Relaxed point defects in CuAlHg2S4 (I-42m)

Each is one defect in a periodic cell, named by the atoms that it adds and removes. Nearby atoms may have rearranged, and its site needn't be the most stable one. Unless it was free, the lattice is the bulk crystal's, which may come from another functional.

Cu in place of one S atom (Al6Cu7Hg12S23, charge -1), loosely relaxed in r2SCAN+rVV10:
48
Lattice="2.7541 -8.2622 -5.6949 2.7541 8.2622 -5.6949 8.2622 -2.7541 5.6949" pbc="T T T"
Hg 5.646 -2.425 -8.579
S 4.212 -3.94 -7.088
S 4.269 1.433 -6.883
S 6.936 -1.361 -6.72
Al 5.299 -5.47 -5.716
Cu 2.789 2.773 -5.71
Cu 8.195 2.754 -5.654
Cu 8.262 -2.825 -5.592
Al 5.488 -0.019 -5.646
Al 10.996 0.041 -5.595
Cu 2.991 -5.869 -5.481
S 6.805 -4.227 -4.476
S 12.297 -4.061 -4.515
S 4.106 -1.399 -4.48
S 4.115 4.223 -4.485
S 9.666 -1.381 -4.418
S 6.818 1.371 -4.412
Hg 5.326 -8.141 -3.044
Hg 3.544 -6.213 -2.981
Hg 2.846 0.042 -2.853
Hg 8.218 5.47 -2.907
Hg 8.142 -5.577 -2.765
Hg 5.462 -2.841 -2.821
Hg 8.245 0.006 -2.814
Hg 5.423 2.804 -2.823
Hg 11.049 -2.663 -2.685
S 9.614 -9.476 -1.253
S 4.045 -4.153 -1.208
S 9.602 -4.144 -1.183
S 6.878 -1.423 -1.186
S 1.425 -1.338 -1.188
S 9.62 1.429 -1.194
S 6.886 4.158 -1.199
S 6.874 -6.932 -1.086
S 4.044 1.455 -1.148
Cu 10.796 5.388 -0.258
Cu 10.985 -5.637 0.013
Al 2.764 -2.755 -0.009
Al 8.254 -2.773 0.007
Cu 5.478 0.015 -0.031
Al 8.245 2.783 -0.008
S 6.935 -4.153 1.24
S 4.088 -1.352 1.21
S 9.643 -1.41 1.175
S 6.845 1.451 1.168
S 9.76 -7.094 1.342
Hg 8.389 0.16 2.708
Hg 8.395 -5.552 2.847

Cu in place of one S atom (Al6Cu7Hg12S23, charge -3), loosely relaxed in r2SCAN+rVV10:
48
Lattice="2.7541 -8.2622 -5.6949 2.7541 8.2622 -5.6949 8.2622 -2.7541 5.6949" pbc="T T T"
Hg 5.706 1.067 -9.125
Hg 5.649 -2.312 -8.423
S 4.363 -4.022 -6.977
S 7.107 -1.014 -6.83
S 4.196 1.465 -6.706
Cu 3.113 -5.869 -5.706
Cu 2.849 -2.877 -5.655
Cu 8.273 -2.586 -5.689
Al 5.548 0.036 -5.615
Cu 8.162 2.816 -5.646
Al 5.508 -5.609 -5.544
S 12.156 -4.211 -4.525
S 6.949 -4.038 -4.531
S 4.031 4.305 -4.474
S 4.218 -1.395 -4.431
S 9.738 -1.331 -4.383
S 6.852 1.415 -4.348
Hg 5.752 -7.239 -3.482
Hg 5.328 2.868 -2.89
Hg 8.125 5.518 -2.923
Hg 8.203 -5.451 -2.765
Hg 5.365 -3.091 -2.782
Hg 2.79 -0.052 -2.836
Hg 8.187 -0.065 -2.802
Hg 11.093 -2.661 -2.655
S 3.891 -4.305 -1.257
S 9.517 -9.528 -1.248
S 6.869 -1.531 -1.206
S 1.347 -1.354 -1.162
S 4.134 1.401 -1.221
S 9.567 1.41 -1.22
S 6.821 4.155 -1.209
S 9.667 -4.137 -1.1
S 6.959 -6.825 -0.972
Cu 10.759 5.399 -0.095
Al 2.759 -2.797 -0.044
Cu 5.462 -0.086 -0.041
Al 8.129 2.706 -0.048
Al 8.309 -8.16 0.147
Al 8.259 -2.787 0.053
Cu 10.962 0.067 0.069
S 4.011 -1.403 1.178
S 9.605 -1.406 1.248
S 6.81 1.349 1.194
S 6.92 -4.13 1.29
S 9.888 -7.1 1.354
Hg 8.434 -5.624 2.803
Hg 8.37 0.174 2.844

Cu in place of one S atom (Al6Cu7Hg12S23, charge -2, atomic moments summing to 0.6 μB), loosely relaxed in r2SCAN+rVV10:
48
Lattice="2.7541 -8.2622 -5.6949 2.7541 8.2622 -5.6949 8.2622 -2.7541 5.6949" pbc="T T T"
Hg 5.622 1.262 -9.117
Hg 5.649 -2.39 -8.492
S 4.339 -4.183 -6.855
S 7.029 -1.071 -6.916
S 4.202 1.427 -6.771
Cu 3.134 -5.779 -5.684
Cu 13.519 -2.804 -5.703
Cu 8.286 -2.551 -5.733
Cu 8.168 2.798 -5.686
Al 5.511 5.484 -5.711
Cu 2.85 -2.88 -5.615
Al 5.521 -0.004 -5.64
Al 5.695 -5.571 -5.526
S 12.164 -4.2 -4.461
S 7.01 -3.981 -4.495
S 4.053 4.249 -4.473
S 4.216 -1.41 -4.42
S 9.701 -1.306 -4.418
S 6.854 1.378 -4.408
Hg 5.711 -7.226 -3.562
Hg 5.411 2.84 -2.891
Hg 8.161 5.506 -2.928
Hg 2.773 -0.078 -2.817
Hg 8.163 -0.045 -2.793
Hg 8.234 -5.447 -2.749
Hg 5.378 -3.069 -2.748
Hg 10.976 -2.642 -2.672
S 9.543 -9.526 -1.241
S 3.879 -4.283 -1.246
S 6.883 -1.526 -1.184
S 4.177 1.376 -1.23
S 9.568 1.407 -1.208
S 6.857 4.15 -1.201
S 6.901 -6.87 -1.078
S 9.683 -4.161 -1.079
S 1.335 -1.321 -1.103
Cu 5.47 -0.11 -0.004
Cu 10.985 0.051 0.031
Al 8.153 2.71 -0.023
Al 8.275 -8.152 0.097
Al 8.267 -2.801 0.058
S 3.997 -1.387 1.232
S 9.646 -1.426 1.228
S 6.812 1.359 1.205
S 6.911 -4.153 1.265
S 9.783 -7.046 1.351
Hg 8.362 0.122 2.777
Hg 8.403 -5.569 2.862

Cu in place of one Al atom (Al5Cu7Hg12S24, charge -2), relaxed in r2SCAN+rVV10:
48
Lattice="2.7541 -8.2622 -5.6949 2.7541 8.2622 -5.6949 8.2622 -2.7541 5.6949" pbc="T T T"
Hg 5.621 -2.678 -8.518
Hg 8.16 -0.105 -8.521
Hg 5.423 2.684 -8.483
S 4.154 -4.151 -6.914
S 6.876 -1.374 -6.85
S 4.131 1.367 -6.846
Al 5.503 -5.501 -5.698
Cu 8.247 -2.776 -5.728
Cu 13.755 -2.744 -5.666
Cu 5.512 0.006 -5.683
Al 10.979 -0.007 -5.7
Al 5.512 5.476 -5.689
S 4.122 -1.382 -4.552
S 4.151 -6.846 -4.485
S 12.355 -4.154 -4.459
S 6.849 -4.144 -4.487
S 9.619 -1.358 -4.511
S 6.899 1.38 -4.542
S 4.148 4.139 -4.489
Hg 5.378 -2.681 -2.877
Hg 2.846 -0.122 -2.869
Hg 8.186 0.1 -2.882
Hg 5.592 2.668 -2.899
Hg 8.23 -5.48 -2.845
Hg 11.065 -2.604 -2.827
Hg 8.229 5.508 -2.844
S 9.61 -9.613 -1.206
S 6.894 -6.921 -1.233
S 4.127 -4.128 -1.189
S 9.628 -4.105 -1.227
S 1.389 -1.399 -1.166
S 6.921 -1.415 -1.223
S 4.099 1.409 -1.214
S 9.621 1.405 -1.187
S 6.908 4.092 -1.192
Cu 5.552 -5.503 0.032
Cu 11.003 -5.519 0.005
Al 8.287 -2.746 -0.015
Cu 5.52 0.007 -0.025
Cu 11.014 -0.003 -0.014
Al 8.273 2.759 0.017
S 9.608 -6.927 1.187
S 6.934 -4.085 1.216
S 4.122 -1.392 1.179
S 9.64 -1.414 1.216
S 6.9 1.399 1.204
Hg 8.301 -0.007 2.838
Hg 8.289 -5.524 2.852

Cu in place of one Al atom (Al5Cu7Hg12S24, charge -1, atomic moments summing to 0.9 μB), relaxed in r2SCAN+rVV10:
48
Lattice="2.7541 -8.2622 -5.6949 2.7541 8.2622 -5.6949 8.2622 -2.7541 5.6949" pbc="T T T"
Hg 5.585 -2.694 -8.52
Hg 8.197 -0.075 -8.545
Hg 5.438 2.702 -8.502
S 4.152 -4.147 -6.911
S 6.872 -1.351 -6.883
S 4.147 1.342 -6.87
Al 5.503 -5.5 -5.696
Cu 8.241 -2.752 -5.726
Cu 13.754 -2.737 -5.67
Cu 5.519 -0.003 -5.66
Al 10.987 -0.005 -5.708
Cu 2.769 2.732 -5.711
Al 5.507 5.478 -5.69
S 4.149 -6.847 -4.485
S 12.364 -4.152 -4.466
S 6.844 -4.132 -4.486
S 4.109 -1.382 -4.532
S 9.621 -1.352 -4.506
S 6.916 1.381 -4.525
S 4.146 4.128 -4.477
Hg 8.241 -5.481 -2.851
Hg 5.388 -2.688 -2.863
Hg 8.19 0.08 -2.86
Hg 5.581 2.661 -2.884
Hg 8.249 5.515 -2.851
Hg 11.046 -2.641 -2.839
Hg 2.822 -0.107 -2.848
S 9.615 -9.614 -1.209
S 6.896 -6.915 -1.236
S 4.117 -4.133 -1.189
S 9.627 -4.107 -1.224
S 1.382 -1.402 -1.163
S 6.913 -1.415 -1.216
S 4.099 1.406 -1.209
S 9.635 1.4 -1.189
S 6.9 4.104 -1.2
Cu 5.549 -5.507 0.021
Cu 11.005 -5.517 0.009
Al 8.285 -2.749 -0.013
Cu 5.515 0.002 -0.021
Al 8.269 2.757 0.02
S 9.61 -6.929 1.19
S 6.928 -4.09 1.21
S 4.118 -1.397 1.182
S 9.643 -1.412 1.22
S 6.895 1.395 1.2
Hg 8.294 -5.509 2.841
Hg 8.29 0.006 2.838

Hg in place of one S atom (Al6Cu6Hg13S23, charge -2), relaxed in r2SCAN+rVV10:
48
Lattice="2.7541 -8.2622 -5.6949 2.7541 8.2622 -5.6949 8.2622 -2.7541 5.6949" pbc="T T T"
Hg 5.81 1.456 -8.552
Hg 5.814 -2.254 -8.518
S 4.451 -3.917 -6.927
S 7.052 -1.019 -6.827
S 4.033 1.381 -6.507
Al 5.377 5.507 -5.813
Al 5.85 -5.382 -5.727
Cu 8.364 -2.493 -5.717
Cu 8.192 2.811 -5.695
Hg 3.698 -6.831 -5.595
Cu 2.871 -2.809 -5.598
Al 5.49 -0.035 -5.525
S 7.11 -3.911 -4.477
S 3.979 4.289 -4.493
S 12.139 -4.228 -4.407
S 9.747 -1.266 -4.375
S 6.906 1.357 -4.411
S 4.216 -1.427 -4.288
Hg 5.872 -6.923 -3.538
Hg 7.896 5.614 -3.094
Hg 5.495 2.928 -3.034
Hg 5.405 -3.206 -2.758
Hg 2.743 0.021 -2.808
Hg 8.421 -5.43 -2.73
Hg 11.072 -2.562 -2.657
Hg 8.102 -0.109 -2.732
S 9.356 -9.61 -1.418
S 1.199 -1.472 -1.354
S 4.282 1.453 -1.342
S 3.848 -4.283 -1.214
S 6.813 -1.554 -1.152
S 9.533 1.421 -1.236
S 6.845 4.159 -1.207
S 6.974 -6.816 -1.047
S 9.689 -4.077 -1.022
Cu 10.333 5.032 -0.48
Al 8.316 -8.197 0.042
Cu 5.44 -0.055 -0.005
Al 8.123 2.698 -0.012
Al 8.212 -2.78 0.122
Cu 10.802 0.095 0.131
S 3.785 -1.266 1.098
S 9.901 -7.142 1.246
S 6.849 1.311 1.24
S 6.831 -4.113 1.314
S 9.5 -1.368 1.349
Hg 8.348 -5.799 2.59
Hg 8.378 0.218 3.08

Hg in place of one S atom (Al6Cu6Hg13S23, charge -4), relaxed in r2SCAN+rVV10:
48
Lattice="2.7541 -8.2622 -5.6949 2.7541 8.2622 -5.6949 8.2622 -2.7541 5.6949" pbc="T T T"
Hg 5.597 0.91 -9.074
Hg 6.099 -2.405 -8.486
S 7.087 -0.948 -6.763
S 4.79 -3.704 -6.662
S 4.088 1.438 -6.651
Hg 3.706 -6.63 -6.114
Cu 8.39 -2.483 -5.651
Al 5.93 -5.325 -5.646
Cu 2.919 -2.821 -5.544
Al 5.458 0.042 -5.55
S 4.059 4.212 -4.53
S 6.899 1.4 -4.409
S 7.266 -3.973 -4.34
S 9.762 -1.26 -4.284
S 12.049 -4.55 -4.229
S 4.166 -1.272 -4.228
Hg 5.661 -6.88 -3.485
Hg 5.392 -3.127 -2.861
Hg 2.473 0.199 -2.935
Hg 5.56 2.885 -2.886
Hg 8.49 -5.669 -2.762
Hg 8.155 -0.037 -2.723
Hg 10.991 -2.76 -2.623
Hg 10.632 -7.36 -2.186
S 4.136 1.442 -1.394
S 3.904 -4.32 -1.297
S 6.831 -1.589 -1.261
S 1.255 -1.502 -1.288
S 9.583 1.493 -1.273
S 6.878 4.299 -1.301
S 9.335 -9.977 -1.056
S 6.983 -6.924 -1.022
S 9.658 -4.096 -0.917
Cu 5.315 -0.18 -0.256
Al 2.717 -2.82 -0.138
Al 8.038 2.722 -0.124
Cu 5.462 -5.477 -0.038
Cu 10.572 4.872 0.026
Al 8.385 -8.264 0.082
Al 8.238 -2.703 0.117
Cu 10.793 0.037 0.109
S 6.667 1.304 0.776
S 3.81 -1.282 1.075
S 9.934 -7.168 1.321
S 6.842 -4.088 1.265
S 9.269 -1.153 1.359
Hg 8.362 -5.73 2.581
Hg 5.369 -2.414 2.583

Hg in place of one S atom (Al6Cu6Hg13S23, charge -1, atomic moments summing to 0.5 μB), relaxed in r2SCAN+rVV10:
48
Lattice="2.7541 -8.2622 -5.6949 2.7541 8.2622 -5.6949 8.2622 -2.7541 5.6949" pbc="T T T"
Hg 5.645 -2.462 -8.628
Hg 5.904 2.315 -8.332
S 4.255 -3.932 -7.02
S 6.893 -1.36 -6.774
S 4.069 1.341 -6.75
Al 5.708 -5.295 -5.908
Cu 8.363 -2.741 -5.685
Cu 2.77 -2.799 -5.646
Al 5.444 -0.057 -5.624
Hg 3.973 -6.953 -5.23
S 6.977 -4.092 -4.46
S 6.895 1.325 -4.545
S 4.081 4.243 -4.546
S 12.148 -4.199 -4.442
S 4.091 -1.372 -4.39
S 9.687 -1.32 -4.443
Hg 5.643 2.921 -3.044
Hg 8.274 -5.608 -2.831
Hg 5.455 -2.86 -2.842
Hg 8.179 -0.006 -2.799
Hg 2.726 0.109 -2.774
Hg 5.165 -7.753 -2.687
Hg 10.918 -2.694 -2.714
S 4.282 1.534 -1.377
S 9.527 -9.665 -1.335
S 1.245 -1.431 -1.348
S 9.595 1.439 -1.256
S 6.936 4.172 -1.269
S 6.852 -1.438 -1.171
S 9.576 -4.153 -1.108
S 4.08 -4.002 -1.073
S 7.034 -6.869 -1.036
Cu 10.535 5.111 -0.314
Al 8.164 2.709 -0.054
Cu 5.535 -5.443 0.049
Al 2.652 -2.616 -0.027
Cu 5.425 0.012 -0.044
Cu 10.921 0.06 0.011
Al 8.374 -8.3 0.062
Al 8.214 -2.769 0.062
S 9.572 -1.367 1.227
S 3.774 -1.057 1.185
S 6.86 1.326 1.181
S 9.933 -7.192 1.281
S 6.865 -4.066 1.33
Hg 8.391 -5.718 2.601
Hg 5.268 -2.475 2.604
Hg 8.332 0.079 2.938

Hg in place of one S atom (Al6Cu6Hg13S23, charge -3, atomic moments summing to 0.7 μB), relaxed in r2SCAN+rVV10:
48
Lattice="2.7541 -8.2622 -5.6949 2.7541 8.2622 -5.6949 8.2622 -2.7541 5.6949" pbc="T T T"
Hg 5.577 1.008 -9.064
Hg 6.045 -2.327 -8.525
S 4.691 -3.737 -6.771
S 7.087 -0.941 -6.799
S 4.102 1.458 -6.641
Hg 3.747 -6.678 -6.068
Al 5.906 -5.3 -5.666
Cu 8.36 -2.485 -5.689
Cu 2.893 -2.861 -5.606
Al 5.47 0.036 -5.563
Al 11.096 0.005 -5.596
S 4.033 4.229 -4.514
S 7.199 -3.928 -4.368
S 6.91 1.39 -4.418
S 12.055 -4.453 -4.253
S 4.173 -1.307 -4.278
S 9.727 -1.267 -4.307
Hg 5.655 -6.871 -3.496
Hg 5.542 2.9 -2.95
Hg 5.369 -3.084 -2.812
Hg 2.598 0.126 -2.841
Hg 8.449 -5.581 -2.707
Hg 8.12 -0.047 -2.718
Hg 10.989 -2.668 -2.613
Hg 10.85 -7.602 -2.479
S 3.893 -4.312 -1.277
S 1.232 -1.499 -1.276
S 4.23 1.461 -1.33
S 6.862 4.235 -1.252
S 9.346 -9.827 -1.184
S 6.842 -1.57 -1.19
S 9.553 1.458 -1.236
S 6.998 -6.901 -1.045
S 9.678 -4.118 -0.966
Al 2.702 -2.812 -0.121
Cu 5.364 -0.149 -0.125
Al 8.066 2.713 -0.068
Cu 10.487 4.974 -0.054
Cu 5.464 -5.479 -0.044
Al 8.242 -2.755 0.136
Cu 10.798 0.028 0.124
S 6.698 1.314 0.997
S 3.79 -1.283 1.112
S 9.92 -7.164 1.288
S 6.851 -4.129 1.285
S 9.381 -1.265 1.373
Hg 8.381 -5.76 2.622
Hg 5.291 -2.546 2.589

Hg in place of one Al atom (Al5Cu6Hg13S24, charge -1), loosely relaxed in r2SCAN+rVV10:
48
Lattice="2.7541 -8.2622 -5.6949 2.7541 8.2622 -5.6949 8.2622 -2.7541 5.6949" pbc="T T T"
Hg 5.517 -2.75 -8.576
Hg 8.235 -0.043 -8.588
S 7.017 -1.533 -7.027
S 3.97 1.527 -7.022
S 4.135 -4.153 -6.912
Al 5.499 -5.49 -5.701
Cu 8.284 -2.843 -5.71
Cu 13.754 -2.742 -5.676
Hg 5.505 0.013 -5.669
Al 10.957 -0.02 -5.712
Al 5.518 5.469 -5.687
S 4.146 -6.848 -4.506
S 6.853 -4.149 -4.483
S 12.36 -4.144 -4.475
S 9.582 -1.363 -4.534
S 4.164 4.117 -4.492
S 3.956 -1.548 -4.382
S 7.065 1.545 -4.38
Hg 2.749 -5.504 -2.852
Hg 10.994 -2.696 -2.89
Hg 8.237 5.513 -2.853
Hg 8.247 -5.499 -2.849
Hg 5.482 -2.732 -2.817
Hg 2.766 -0.047 -2.803
Hg 8.265 0.03 -2.827
Hg 5.528 2.733 -2.831
S 9.602 -9.622 -1.197
S 6.883 -6.912 -1.242
S 4.13 -4.148 -1.18
S 9.629 -4.108 -1.226
S 6.936 -1.402 -1.203
S 4.103 1.407 -1.196
S 9.623 1.436 -1.181
S 6.942 4.096 -1.191
S 1.378 -1.416 -1.141
Cu 10.929 -5.581 -0.022
Cu 5.631 -5.434 0.01
Al 8.317 -2.731 -0.003
Cu 5.527 0.012 -0.021
Cu 10.965 0.057 0.016
Al 8.27 2.756 0.02
S 9.555 -6.94 1.183
S 6.974 -4.053 1.225
S 4.148 -1.408 1.155
S 9.655 -1.385 1.228
S 6.9 1.396 1.204
Hg 8.257 -0.017 2.847
Hg 8.292 -5.514 2.857

Al in place of one S atom (Al7Cu6Hg12S23, charge +1), loosely relaxed in r2SCAN+rVV10:
48
Lattice="2.7541 -8.2622 -5.6949 2.7541 8.2622 -5.6949 8.2622 -2.7541 5.6949" pbc="T T T"
Hg 5.701 -2.333 -8.621
Hg 6.207 1.983 -8.3
S 4.216 -3.902 -7.13
S 6.956 -1.304 -6.775
S 4.163 1.376 -6.783
Al 5.476 -5.357 -5.861
Cu 8.195 2.658 -5.696
Cu 2.748 2.796 -5.665
Al 5.503 5.499 -5.676
Cu 8.253 -2.786 -5.635
Al 5.459 -0.076 -5.617
Al 10.97 0.019 -5.61
Al 3.03 -5.761 -5.344
S 6.853 -4.195 -4.486
S 12.25 -4.101 -4.482
S 4.103 -1.47 -4.461
S 4.092 4.228 -4.466
S 9.645 -1.383 -4.435
S 6.802 1.336 -4.423
Hg 5.296 -8.077 -3.186
Hg 8.142 5.378 -3.009
Hg 2.898 0.066 -2.911
Hg 5.482 2.833 -2.858
Hg 8.173 -5.575 -2.766
Hg 5.484 -2.853 -2.814
Hg 8.21 -0.015 -2.823
Hg 10.985 -2.643 -2.7
Hg 10.977 2.945 -2.675
S 9.75 -9.454 -1.172
S 6.868 -6.992 -1.165
S 9.617 -4.175 -1.182
S 4.081 -4.129 -1.154
S 6.882 -1.447 -1.184
S 1.495 -1.281 -1.168
S 4.104 1.44 -1.192
S 9.617 1.398 -1.208
S 6.908 4.187 -1.204
Cu 10.741 5.258 -0.268
Cu 10.978 -5.678 0.013
Al 8.263 -2.8 -0.013
Cu 5.501 -0.011 -0.036
Al 8.235 2.756 -0.023
S 6.82 1.443 1.149
S 6.931 -4.216 1.192
S 9.635 -1.444 1.176
S 4.081 -1.312 1.217
S 9.746 -7.118 1.366
Hg 8.452 0.228 2.596

Al in place of one S atom (Al7Cu6Hg12S23, charge +3), relaxed in r2SCAN+rVV10:
48
Lattice="2.7541 -8.2622 -5.6949 2.7541 8.2622 -5.6949 8.2622 -2.7541 5.6949" pbc="T T T"
Hg 5.616 -2.382 -8.816
Hg 8.36 -0.286 -8.383
S 4.386 1.454 -6.978
S 4.144 -4.268 -6.787
S 6.778 -1.484 -6.828
Al 5.882 -5.26 -5.765
Cu 2.884 2.754 -5.785
Cu 8.257 -2.802 -5.665
Al 5.46 -0.01 -5.654
Cu 8.146 2.745 -5.734
Al 5.476 5.442 -5.713
Al 10.856 0.082 -5.648
Al 2.782 -5.496 -5.45
S 9.581 -1.349 -4.497
S 6.844 1.344 -4.473
S 12.135 -4.088 -4.448
S 4.163 -1.401 -4.438
S 4.108 4.16 -4.448
S 6.946 -4.063 -4.293
Hg 3.496 -6.234 -3.138
Hg 8.04 5.186 -3.122
Hg 2.799 -0.016 -2.846
Hg 8.194 0.018 -2.821
Hg 5.477 2.711 -2.846
Hg 8.365 -5.499 -2.709
Hg 5.401 -2.724 -2.657
Hg 10.978 -2.432 -2.714
Hg 10.869 3.046 -2.595
S 6.798 -6.879 -1.252
S 3.986 -4.19 -1.255
S 9.722 -4.066 -1.199
S 9.634 1.371 -1.194
S 6.896 4.128 -1.215
S 9.696 -9.44 -1.145
S 6.94 -1.404 -1.14
S 1.443 -1.256 -1.082
S 4.131 1.356 -1.116
Cu 10.662 5.264 -0.209
Al 8.321 -2.767 -0.004
Cu 5.558 -0.037 0.043
Al 8.233 2.707 -0.024
Cu 10.957 -5.469 0.116
S 6.966 -4.219 1.131
S 9.781 -1.433 1.126
S 4.079 -1.368 1.172
S 6.838 1.426 1.218
S 9.541 -6.931 1.287
Hg 8.368 -0.001 2.521

Al in place of one S atom (Al7Cu6Hg12S23, charge -1), loosely relaxed in r2SCAN+rVV10:
48
Lattice="2.7541 -8.2622 -5.6949 2.7541 8.2622 -5.6949 8.2622 -2.7541 5.6949" pbc="T T T"
Hg 7.057 -0.041 -9.342
Hg 5.688 -2.63 -8.604
S 4.177 -3.935 -7.12
S 6.96 -1.276 -6.85
S 4.221 1.393 -6.816
Al 5.433 -5.287 -5.775
Cu 8.344 -2.744 -5.738
Al 5.468 -0.081 -5.658
Cu 8.364 2.577 -5.63
Al 3.314 -6.147 -4.726
S 12.256 -4.22 -4.522
S 6.937 -4.089 -4.525
S 9.728 -1.405 -4.47
S 4.176 4.149 -4.524
S 4.081 -1.421 -4.445
S 6.854 1.273 -4.434
Hg 5.575 -2.747 -2.856
Hg 5.506 2.722 -2.852
Hg 8.086 -5.609 -2.777
Hg 11.181 -2.698 -2.761
Hg 8.323 -0.078 -2.822
Hg 2.79 0.066 -2.812
Hg 3.89 -5.782 -2.286
S 9.675 -9.692 -1.278
S 6.836 -7.107 -1.257
S 9.587 -4.121 -1.254
S 6.926 4.117 -1.28
S 1.417 -1.429 -1.21
S 9.656 1.391 -1.226
S 6.907 -1.37 -1.115
S 4.055 1.475 -1.148
S 4.434 -3.814 -0.791
Al 8.263 -8.33 -0.076
Cu 10.982 -5.535 -0.067
Al 8.205 2.701 -0.055
Al 8.274 -2.801 0.015
Cu 11.003 -0.023 0.007
Cu 10.957 5.422 -0.007
Al 2.8 -2.636 0.14
Cu 5.398 -0.023 0.067
S 9.868 -7.25 1.129
S 9.614 -1.417 1.218
S 6.826 1.402 1.176
S 7.049 -4.247 1.289
S 3.937 -1.162 1.435
Hg 5.488 -2.749 2.671
Hg 8.534 -5.691 2.815
Hg 8.273 0.087 2.789

Al in place of one S atom (Al7Cu6Hg12S23, charge -3), loosely relaxed in r2SCAN+rVV10:
48
Lattice="2.7541 -8.2622 -5.6949 2.7541 8.2622 -5.6949 8.2622 -2.7541 5.6949" pbc="T T T"
Hg 6.064 -2.312 -8.582
Hg 5.578 2.666 -8.423
S 4.452 -3.765 -7.273
S 7.049 -1.101 -6.674
S 4.122 1.379 -6.524
Cu 3.025 -2.399 -5.981
Al 5.422 -5.285 -5.872
Cu 8.299 -2.683 -5.571
Cu 8.482 2.571 -5.616
Al 5.531 -0.02 -5.473
Al 3.064 -5.988 -5.188
S 6.853 -4.129 -4.498
S 9.731 -1.227 -4.443
S 4.205 4.199 -4.446
S 12.233 -4.205 -4.343
S 4.121 -1.354 -4.312
S 6.921 1.365 -4.313
Hg 4.439 -8.009 -3.94
Hg 11.681 1.757 -2.96
Hg 5.435 -2.921 -2.77
Hg 11.291 -2.42 -2.814
Hg 2.533 0.001 -2.72
Hg 5.492 2.76 -2.745
Hg 8.087 -5.468 -2.557
Hg 8.342 0.074 -2.615
S 6.602 -7.136 -1.494
S 9.596 -9.905 -1.304
S 9.624 -3.869 -1.325
S 1.382 -1.57 -1.179
S 4.037 1.418 -1.156
S 6.884 4.187 -1.15
S 6.841 -1.428 -1.115
S 4.24 -4.172 -0.952
S 9.542 1.512 -0.981
Al 8.121 -8.321 -0.342
S 9.91 -7.021 -0.061
Cu 10.825 5.173 -0.12
Al 8.228 -2.783 0.083
Al 2.867 -2.715 0.079
Cu 5.391 -0.058 0.091
Al 8.088 2.752 0.137
Cu 10.911 0.09 0.196
S 7.232 -4.403 1.302
S 9.498 -1.362 1.339
S 6.679 1.441 1.306
S 4.034 -1.345 1.431
Hg 5.542 -3.067 2.511
Hg 8.186 0.25 2.967

Al in place of one S atom (Al7Cu6Hg12S23, charge +2, atomic moments summing to 0.6 μB), relaxed in r2SCAN+rVV10:
48
Lattice="2.7541 -8.2622 -5.6949 2.7541 8.2622 -5.6949 8.2622 -2.7541 5.6949" pbc="T T T"
Hg 5.646 -2.393 -8.74
Hg 8.196 -0.129 -8.521
S 4.422 1.473 -7.015
S 4.141 -4.122 -6.926
S 6.83 -1.49 -6.769
Cu 2.899 2.726 -5.806
Al 5.478 -0.005 -5.68
Cu 8.159 2.728 -5.729
Al 5.505 5.432 -5.711
Al 5.612 -5.339 -5.646
Cu 8.287 -2.824 -5.628
Al 10.906 0.057 -5.598
Al 2.841 -5.397 -5.519
S 4.152 -1.379 -4.454
S 9.613 -1.372 -4.457
S 4.104 4.161 -4.466
S 12.172 -4.114 -4.448
S 6.823 1.361 -4.45
S 6.905 -4.11 -4.341
Hg 3.724 -6.286 -3.211
Hg 8.038 5.206 -3.087
Hg 2.842 0.004 -2.834
Hg 8.185 0.004 -2.831
Hg 5.417 2.718 -2.814
Hg 8.27 -5.527 -2.698
Hg 5.422 -2.765 -2.7
Hg 11.025 -2.475 -2.682
Hg 10.88 3.038 -2.607
S 4.003 -4.205 -1.264
S 6.844 -6.933 -1.18
S 9.675 -4.071 -1.212
S 9.634 1.363 -1.199
S 6.896 4.112 -1.199
S 9.745 -9.432 -1.119
S 6.904 -1.392 -1.142
S 1.463 -1.28 -1.096
S 4.049 1.406 -1.072
Cu 10.676 5.233 -0.228
Al 8.3 -2.75 -0.011
Cu 5.496 -0.019 0.038
Al 8.24 2.699 -0.014
Cu 10.946 -5.473 0.088
S 6.961 -4.203 1.141
S 9.775 -1.437 1.121
S 4.08 -1.39 1.196
S 6.81 1.439 1.206
S 9.599 -6.957 1.346
Hg 8.387 0.049 2.497

Al in place of one S atom (Al7Cu6Hg12S23, charge -2, atomic moments summing to 0.7 μB), loosely relaxed in r2SCAN+rVV10:
48
Lattice="2.7541 -8.2622 -5.6949 2.7541 8.2622 -5.6949 8.2622 -2.7541 5.6949" pbc="T T T"
Hg 6.003 -2.396 -8.575
Hg 5.659 2.581 -8.287
S 4.313 -3.785 -7.259
S 7.014 -1.116 -6.744
S 4.067 1.326 -6.536
Al 5.354 -5.275 -5.858
Cu 8.282 -2.671 -5.619
Cu 8.518 2.572 -5.576
Al 5.5 -0.062 -5.503
Al 3.018 -5.94 -5.081
S 6.831 -4.111 -4.539
S 9.726 -1.256 -4.469
S 4.201 4.187 -4.465
S 12.258 -4.214 -4.4
S 4.091 -1.416 -4.362
S 6.898 1.33 -4.349
Hg 4.446 -8.026 -3.945
Hg 5.41 -2.948 -2.781
Hg 11.255 -2.487 -2.833
Hg 2.657 0.044 -2.785
Hg 5.523 2.748 -2.765
Hg 8.064 -5.512 -2.677
Hg 8.275 -0.03 -2.671
Hg 11.798 1.916 -2.735
S 6.619 -7.12 -1.482
S 9.56 -3.912 -1.379
S 9.747 -9.705 -1.21
S 1.469 -1.521 -1.177
S 4.018 1.464 -1.151
S 6.908 4.215 -1.186
S 6.805 -1.444 -1.121
S 9.559 1.477 -1.119
S 4.287 -4.157 -0.888
Al 8.119 -8.264 -0.293
Cu 11.148 -5.198 -0.319
Cu 10.868 5.164 -0.117
Al 8.142 2.759 0.048
Al 8.202 -2.81 0.051
Al 2.91 -2.709 0.132
Cu 5.38 -0.035 0.072
Cu 10.898 0.101 0.139
S 9.753 -6.923 0.411
S 6.73 1.448 1.228
S 9.518 -1.401 1.274
S 7.237 -4.385 1.351
S 4.075 -1.316 1.464
Hg 5.588 -3.018 2.58
Hg 8.273 0.229 2.817
